Relaxed surfaces of Zr5Al3N (P63/mcm)

Miller indices refer to the conventional cell with roughly a = 8.2 Å, c = 5.7 Å. A slab's termination, or an adsorbate's site, needn't be the most stable one. Unless it was free, the lattice is the bulk crystal's, which may come from another functional.

A (0001) slab (12 Al, 4 N and 20 Zr atoms), relaxed in r2SCAN with the first 15 atoms held:
36
Lattice="8.2281 0 0 -4.114 7.1257 0 0 0 26.2885" pbc="T T F"
Zr 1.834 0 11.733
Al 4.912 0 11.733
Zr -0.917 1.588 11.733
Al 1.658 2.872 11.733
Al -2.456 4.254 11.733
Zr 3.197 5.538 11.733
N 0 0 13.144
Zr 4.114 2.375 13.144
Zr 0 4.75 13.144
Al 3.316 0 14.555
Zr 6.395 0 14.555
Zr 0.917 1.588 14.555
Al -1.658 2.872 14.555
Al 2.456 4.254 14.555
Zr -3.197 5.538 14.555
Zr 4.114 2.375 7.492
Zr 0 4.75 7.492
Al 3.275 0 8.801
Al -1.637 2.836 8.801
Al 2.477 4.29 8.801
Zr 6.258 0 9.144
Zr 0.985 1.706 9.144
Zr -3.129 5.419 9.144
N 0 0 10.203
Zr 4.114 2.375 10.205
Zr 0 4.75 10.205
N 0 0 15.841
Zr 4.114 2.375 16.139
Zr 0 4.75 16.139
Zr 1.771 0 17.293
Al 4.878 0 17.317
Zr -0.885 1.534 17.293
Al 1.675 2.901 17.317
Al -2.439 4.224 17.317
Zr 3.229 5.592 17.293
N 0 0 18.379

A (10-12) slab (30 Al, 10 N and 50 Zr atoms), relaxed in r2SCAN:
90
Lattice="8.2281 0 0 0 15.3284 0 0 0 28.1192" pbc="T T F"
N 0.015 1.115 7.9
Al 5.75 11.83 7.886
Al 6.587 4.216 7.989
Zr 0.215 6.252 8.203
Zr 3.951 13.931 8.254
Zr 0.876 2.928 8.383
Zr 3.222 10.752 8.517
Al 0.904 9.037 8.609
Al 3.393 1.539 8.927
Zr 6.469 1.484 8.879
Zr 3.928 4.27 8.925
Zr 6.068 9.26 9.122
Zr 0.134 11.641 9.137
Zr 0.918 0.041 9.441
Al 5.807 6.386 9.537
Al 6.537 13.934 9.515
Zr 3.166 7.645 9.693
N 4.111 9.625 10.1
N 0.003 2.058 10.274
Al 1.685 5.247 10.395
Al 2.393 12.899 10.38
Zr 7.329 4.074 10.905
Zr 8.121 7.496 10.866
Zr 5.008 11.735 10.939
Zr 4.293 15.003 10.894
Al 4.845 2.545 11.192
Zr 1.852 2.589 11.481
Zr 2.21 10.221 11.504
Al 7.432 10.235 11.514
Zr 8.041 12.985 11.742
Zr 4.233 5.286 11.773
Zr 7.31 1.111 12.035
Zr 5.018 8.746 12.106
Al 1.678 15.147 12.352
Al 2.438 7.493 12.462
N 4.069 10.75 12.743
N 8.218 3.117 12.78
Al 6.558 6.327 13.067
Al 5.754 13.985 13.095
Zr 4.06 0.934 13.531
Zr 0.923 5.114 13.487
Zr 3.151 12.78 13.458
Zr 0.064 8.528 13.664
Al 3.32 3.637 14.06
Zr 6.379 3.637 14.06
Al 0.707 11.301 14.06
Zr 5.917 11.301 14.06
Zr 0.064 14.074 14.455
Zr 0.923 2.16 14.632
Zr 4.06 6.34 14.588
Zr 3.151 9.822 14.661
Al 5.754 8.618 15.024
Al 6.558 0.947 15.052
N 8.218 4.157 15.339
N 4.069 11.853 15.377
Al 2.438 15.11 15.657
Al 1.678 7.455 15.767
Zr 5.018 13.856 16.013
Zr 7.31 6.163 16.084
Zr 4.233 1.988 16.347
Zr 8.041 9.617 16.377
Zr 1.852 4.685 16.639
Zr 2.21 12.381 16.615
Al 7.432 12.368 16.606
Al 4.845 4.729 16.927
Zr 7.329 3.2 17.214
Zr 4.293 7.6 17.225
Zr 5.008 10.867 17.181
Zr 8.121 15.106 17.253
Al 1.685 2.027 17.725
Al 2.393 9.703 17.739
N 0.003 5.216 17.845
N 4.111 12.978 18.019
Zr 3.166 14.958 18.426
Al 5.807 0.889 18.582
Al 6.537 8.669 18.605
Zr 0.918 7.233 18.678
Zr 0.134 10.961 18.982
Zr 6.068 13.343 18.997
Zr 3.928 3.004 19.194
Al 3.393 5.735 19.193
Zr 6.469 5.79 19.24
Al 0.904 13.565 19.51
Zr 3.222 11.851 19.602
Zr 0.876 4.346 19.736
Zr 0.215 1.022 19.916
Zr 3.951 8.672 19.865
Al 6.587 3.058 20.13
N 0.015 6.159 20.219
Al 5.75 10.772 20.233

A (21-30) slab (24 Al, 8 N and 40 Zr atoms), relaxed in r2SCAN:
72
Lattice="5.6442 0 0 0 21.7694 0 0 0 27.4212" pbc="T T F"
Al 4.233 18.107 7.493
Zr 4.233 15.348 8.047
Al 4.233 12.567 8.404
Zr 1.411 17.102 8.55
Zr 2.826 20.215 8.839
Zr 5.64 20.215 8.839
Zr 1.411 13.873 9.097
Al 1.411 0.94 9.178
N 0.012 15.62 9.661
N 2.81 15.62 9.661
Al 4.233 3.922 10.159
Al 4.233 8.413 10.172
Zr 4.233 17.376 10.337
Zr 2.894 10.98 10.414
Zr 5.572 10.98 10.414
Zr 4.233 1.159 10.69
Al 1.411 18.723 10.824
Zr 4.233 14.185 10.888
Zr 1.411 2.905 11.269
Al 4.233 20.201 11.348
Zr 2.887 6.155 11.381
Zr 5.579 6.155 11.381
Zr 1.411 15.924 11.486
Al 1.411 8.7 11.648
Al 1.411 13.043 11.781
Zr 1.411 21.58 11.86
N 2.824 1.547 12.471
N 5.642 1.547 12.471
Al 4.233 11.834 12.791
Al 4.233 16.194 12.921
Zr 4.233 3.281 13.045
Zr 4.233 8.965 13.165
Zr 0.005 18.668 13.323
Zr 2.817 18.668 13.323
Al 1.411 4.737 13.481
Zr 4.233 0.152 13.678
Zr 1.411 10.733 13.743
Al 4.233 6.148 13.94
Zr 2.827 13.986 14.099
Zr 5.639 13.986 14.099
Zr 1.411 1.92 14.256
Zr 1.411 7.603 14.376
Al 1.411 16.46 14.501
Al 1.411 20.82 14.63
N 0.002 9.338 14.95
N 2.82 9.338 14.95
Zr 4.233 11.074 15.562
Al 4.233 19.611 15.64
Al 4.233 2.184 15.773
Zr 4.233 16.73 15.936
Zr 0.065 4.73 16.04
Zr 2.757 4.73 16.04
Al 1.411 12.453 16.073
Zr 4.233 7.98 16.152
Zr 1.411 18.469 16.533
Al 4.233 13.931 16.597
Zr 1.411 9.726 16.731
Zr 0.072 21.674 17.007
Zr 2.75 21.674 17.007
Zr 1.411 15.278 17.084
Al 1.411 2.472 17.249
Al 1.411 6.963 17.262
N 2.834 17.034 17.761
N 5.633 17.034 17.761
Al 4.233 9.944 18.243
Zr 4.233 18.781 18.324
Zr 0.004 12.439 18.582
Zr 2.818 12.439 18.582
Zr 4.233 15.553 18.871
Al 1.411 20.087 19.017
Zr 1.411 17.306 19.374
Al 1.411 14.547 19.928

A (21-31) slab (60 Al, 20 N and 100 Zr atoms), relaxed in r2SCAN with the first 54 atoms held:
180
Lattice="13.9689 0 0 -4.2758 19.4923 0 0 0 27.1536" pbc="T T F"
Zr 4.764 4.766 11.622
Zr 11.688 8.081 11.551
Zr 2.626 14.512 11.622
Zr 9.55 17.827 11.551
Al 9.429 0.495 11.99
Zr 4.561 1.205 11.956
Al 7.291 10.241 11.99
Zr 2.423 10.951 11.956
N 9.265 4.076 12.361
N 7.127 13.822 12.361
Al 9.101 7.656 12.733
Al 6.963 17.402 12.733
Zr 0 6.946 12.767
Zr -2.138 16.693 12.767
Zr -0.203 3.385 13.101
Zr -2.341 13.132 13.101
Zr 6.842 0.071 13.172
Zr 4.704 9.817 13.172
Al 2.951 3.069 13.441
Zr 7.585 5.298 13.379
Al 0.813 12.815 13.441
Zr 5.447 15.044 13.379
Zr 10.945 5.175 13.511
Al 4.868 6.962 13.477
Zr 8.807 14.921 13.511
Al 2.73 16.708 13.477
Zr 12.146 0.708 13.643
N 11.546 2.942 13.577
Zr 10.008 10.454 13.643
N 9.408 12.688 13.577
Al 6.172 2.815 13.713
Al 2.117 8.667 13.677
Al 4.034 12.561 13.713
Al -0.021 18.413 13.677
Zr 1.538 0.585 13.775
Zr -0.6 10.331 13.775
Zr 2.281 5.812 13.982
Zr 0.143 15.558 13.982
Zr 9.325 2.498 14.052
Zr 7.187 12.244 14.052
Al 11.852 7.973 14.42
Zr 6.984 8.683 14.387
Al 9.714 17.719 14.42
Zr 4.847 18.429 14.387
N -0.143 1.808 14.792
N -2.281 11.554 14.792
Zr 4.561 4.678 15.197
Al -0.306 5.388 15.164
Zr 2.423 14.424 15.197
Al -2.444 15.134 15.164
Zr 4.358 1.117 15.532
Zr 2.22 10.863 15.532
Zr 9.265 7.549 15.602
Zr 7.127 17.295 15.602
Zr 6.849 1.67 7.941
Al 2.625 2.466 7.944
Zr 4.695 11.402 7.966
Al 0.502 11.991 7.971
Zr 11.544 4.476 8.347
Zr 9.446 14.159 8.329
N -1.959 18.508 8.259
Zr 4.776 7.853 8.441
Al 7.805 7.512 8.501
Al 5.728 17.219 8.507
Zr 2.674 17.583 8.461
N 2.501 7.421 8.64
Al 12.054 1.71 8.735
Al 10.028 11.375 8.725
N 0.479 17.112 8.706
Zr -0.102 19.255 8.708
Zr 0.735 0.102 8.757
Al 8.968 3.414 8.768
Zr 2.088 9.564 8.794
Zr -1.361 9.848 8.805
Al 6.828 13.18 8.762
Zr 3.101 5.267 8.91
Al 11.23 7.243 8.891
Zr 1 14.964 8.913
Al 8.916 16.914 8.897
Zr 9.303 0.614 9.024
Zr 7.187 10.383 9.028
Zr 6.454 5.069 9.082
Zr 4.328 14.794 9.09
Zr 0.375 6.91 9.233
Zr -1.765 16.671 9.153
Zr 0.161 3.579 9.251
Zr -1.96 13.294 9.344
Al 4.801 2.762 9.487
Al 2.665 12.511 9.498
N 4.745 6.347 9.973
N 2.654 16.072 9.984
Al 6.784 0.155 10.333
Zr 9.357 9.117 10.304
Al 4.646 9.888 10.338
Zr 7.201 18.873 10.299
Zr 9.238 5.637 10.656
Zr 7.085 15.37 10.672
Zr 2.192 2.331 10.771
Zr 0.074 12.055 10.786
Al 12.391 5.335 10.897
Al 10.232 15.084 10.888
Al 0.406 9.134 11.004
Al 13.519 1.263 11.141
Zr 6.444 7.456 11.133
Zr 3.067 7.574 11.066
Zr 4.319 17.197 11.146
Zr 0.953 17.3 11.058
Al -1.707 18.892 11.088
Zr 7.591 2.923 11.222
N 6.975 5.189 11.187
Al 11.408 10.99 11.158
Zr 5.468 12.663 11.228
N 4.841 14.922 11.2
Zr 10.919 2.876 11.311
Al 1.589 5.102 11.274
Zr 8.798 12.609 11.308
Al -0.496 14.825 11.293
Zr 12.155 3.02 15.845
Zr 10.035 12.753 15.843
Al 7.48 0.804 15.86
Zr 1.516 2.967 15.926
Al 5.396 10.528 15.879
Zr -0.607 12.707 15.931
N 2.144 0.707 15.954
Al 9.545 4.639 15.995
Zr 0.54 8.174 16.021
N 0.009 10.441 15.967
Al 7.434 14.367 16.013
Zr -1.611 17.924 16.008
Al 6.578 6.495 16.15
Zr 3.917 8.056 16.087
Al 4.416 16.23 16.065
Zr 1.755 17.822 16.095
Al 10.721 0.545 16.265
Al 8.562 10.295 16.256
Zr 6.911 3.575 16.368
Zr 4.793 13.298 16.383
Zr 13.868 0.259 16.482
Zr 11.715 9.992 16.497
Al 2.338 5.741 16.815
Zr 11.596 6.513 16.849
Al 0.2 15.475 16.82
Zr 9.476 16.249 16.855
N 2.239 9.282 17.181
N 0.055 19.049 17.17
Al 4.32 3.118 17.655
Al 2.183 12.867 17.666
Zr 8.944 2.336 17.81
Zr 6.61 8.72 17.92
Zr 6.824 12.05 17.902
Zr 4.474 18.451 18.001
Zr 2.657 0.836 18.064
Zr -0.203 5.246 18.126
Zr 0.53 10.56 18.071
Zr -2.318 15.015 18.129
Zr 5.984 0.666 18.241
Zr 3.883 10.362 18.244
Zr 8.346 5.781 18.349
Al 9.724 8.387 18.263
Al 7.761 18.208 18.257
Al 0.157 2.45 18.391
Al 10.925 4.254 18.428
Zr 4.897 6.065 18.359
Al -1.983 12.215 18.386
Al 8.899 13.92 18.419
Zr 6.249 15.527 18.396
Zr 2.811 15.867 18.446
N 2.229 18.01 18.448
N 4.483 8.208 18.513
Al -3.019 17.903 18.646
Zr 2.209 7.776 18.712
Al -0.82 8.117 18.652
Zr 0.035 17.539 18.693
Zr 11.507 1.47 18.825
Zr 9.409 11.154 18.807
N 4.667 16.613 18.895
Al 6.482 3.638 19.183
Zr 2.29 4.228 19.187
Al 4.359 13.164 19.209
Zr 0.135 13.959 19.213
